Relaxed surfaces of FePd2 (I4/mmm)

Miller indices refer to the conventional cell with roughly a = 2.8 Å, c = 11.3 Å. A slab's termination, or an adsorbate's site, needn't be the most stable one. Unless it was free, the lattice is the bulk crystal's, which may come from another functional.

A (001) slab (2 Fe and 4 Pd atoms, net moment 7.7 μB), relaxed in RPBE:
6
Lattice="2.7938 0 0 0 2.7938 0 0 0 23.5819" pbc="T T F"
Pd 0 0 7.162
Fe 1.397 1.397 8.925
Pd 0 0 10.738
Pd 1.397 1.397 12.844
Fe 0 0 14.657
Pd 1.397 1.397 16.42

A (001) slab with H added as an adsorbate (10 Fe, 1 H and 20 Pd atoms, net moment 38.2 μB), relaxed in RPBE with the first 15 atoms held:
31
Lattice="2.7938 5.5877 0 -5.5877 2.7938 0 0 0 23.5819" pbc="T T F"
Pd 0 0 5.912
Pd -2.794 2.794 5.912
Pd 0 2.794 5.912
Pd -2.794 5.588 5.912
Pd 0 5.588 5.912
Fe -1.397 1.397 7.675
Fe -4.191 4.191 7.675
Fe -1.397 4.191 7.675
Fe 1.397 4.191 7.675
Fe -1.397 6.985 7.675
Pd 0 0 9.488
Pd -2.794 2.794 9.488
Pd 0 2.794 9.488
Pd -2.794 5.588 9.488
Pd 0 5.588 9.488
Pd -1.397 1.397 11.587
Pd -4.191 4.191 11.587
Pd -1.397 4.19 11.587
Pd 1.397 4.191 11.587
Pd -1.397 6.985 11.59
Fe 0 0 13.397
Fe -2.793 2.794 13.398
Fe 0 2.794 13.392
Fe -2.794 5.588 13.397
Fe 0 5.587 13.398
Pd -1.397 6.984 15.141
Pd -1.395 1.395 15.185
Pd -4.189 4.193 15.184
Pd -1.398 4.189 15.185
Pd 1.395 4.192 15.185
H -0.002 2.796 15.49

A (001) slab with H added as an adsorbate (10 Fe, 1 H and 20 Pd atoms, net moment 38.1 μB), relaxed in RPBE with the first 15 atoms held:
31
Lattice="2.7938 5.5877 0 -5.5877 2.7938 0 0 0 23.5819" pbc="T T F"
Pd 0 0 5.912
Pd -2.794 2.794 5.912
Pd 0 2.794 5.912
Pd -2.794 5.588 5.912
Pd 0 5.588 5.912
Fe -1.397 1.397 7.675
Fe -4.191 4.191 7.675
Fe -1.397 4.191 7.675
Fe 1.397 4.191 7.675
Fe -1.397 6.985 7.675
Pd 0 0 9.488
Pd -2.794 2.794 9.488
Pd 0 2.794 9.488
Pd -2.794 5.588 9.488
Pd 0 5.588 9.488
Pd -1.392 1.398 11.585
Pd -4.188 4.194 11.591
Pd -1.397 4.191 11.592
Pd 1.394 4.187 11.591
Pd -1.402 6.984 11.585
Fe 0 0 13.375
Fe -2.789 2.788 13.383
Fe 0.016 2.8 13.417
Fe -2.809 5.582 13.417
Fe -0.005 5.593 13.383
Pd -1.404 1.387 15.133
Pd -1.39 6.995 15.133
Pd -4.197 4.176 15.223
Pd -1.397 4.191 15.157
Pd 1.403 4.206 15.223
H 1.397 2.794 16.22

A (001) slab with S added as an adsorbate (10 Fe, 20 Pd and 1 S atoms, net moment 38.1 μB), relaxed in RPBE with the first 15 atoms held:
31
Lattice="2.7938 5.5877 0 -5.5877 2.7938 0 0 0 23.5819" pbc="T T F"
Pd 0 0 5.912
Pd -2.794 2.794 5.912
Pd 0 2.794 5.912
Pd -2.794 5.588 5.912
Pd 0 5.588 5.912
Fe -1.397 1.397 7.675
Fe -4.191 4.191 7.675
Fe -1.397 4.191 7.675
Fe 1.397 4.191 7.675
Fe -1.397 6.985 7.675
Pd 0 0 9.488
Pd -2.794 2.794 9.488
Pd 0 2.794 9.488
Pd -2.794 5.588 9.488
Pd 0 5.588 9.488
Pd -1.397 1.397 11.592
Pd -4.188 4.185 11.59
Pd -1.391 4.194 11.59
Pd 1.391 4.188 11.59
Pd -1.4 6.99 11.59
Fe -2.781 2.81 13.396
Fe 0.016 2.781 13.396
Fe -2.794 5.588 13.374
Fe -0.016 5.601 13.396
Fe 2.781 5.572 13.396
Pd -1.397 1.397 15.127
Pd -4.188 4.177 15.221
Pd -1.383 4.194 15.221
Pd 1.383 4.188 15.221
Pd -1.4 6.998 15.221
S -2.794 5.588 16.572

A (001) slab (10 Fe and 20 Pd atoms, net moment 38.3 μB), relaxed in RPBE with the first 15 atoms held:
30
Lattice="2.7938 5.5877 0 -5.5877 2.7938 0 0 0 23.5819" pbc="T T F"
Pd 0 0 5.912
Pd -2.794 2.794 5.912
Pd 0 2.794 5.912
Pd -2.794 5.588 5.912
Pd 0 5.588 5.912
Fe -1.397 1.397 7.675
Fe -4.191 4.191 7.675
Fe -1.397 4.191 7.675
Fe 1.397 4.191 7.675
Fe -1.397 6.985 7.675
Pd 0 0 9.488
Pd -2.794 2.794 9.488
Pd 0 2.794 9.488
Pd -2.794 5.588 9.488
Pd 0 5.588 9.488
Pd -1.397 1.397 11.587
Pd -4.191 4.191 11.587
Pd -1.397 4.191 11.587
Pd 1.397 4.191 11.587
Pd -1.397 6.985 11.587
Fe 0 0 13.397
Fe -2.793 2.794 13.397
Fe 0 2.793 13.397
Fe -2.794 5.588 13.396
Fe 0 5.588 13.397
Pd -1.397 1.397 15.16
Pd -4.191 4.191 15.158
Pd -1.397 4.191 15.158
Pd 1.397 4.191 15.158
Pd -1.397 6.984 15.158
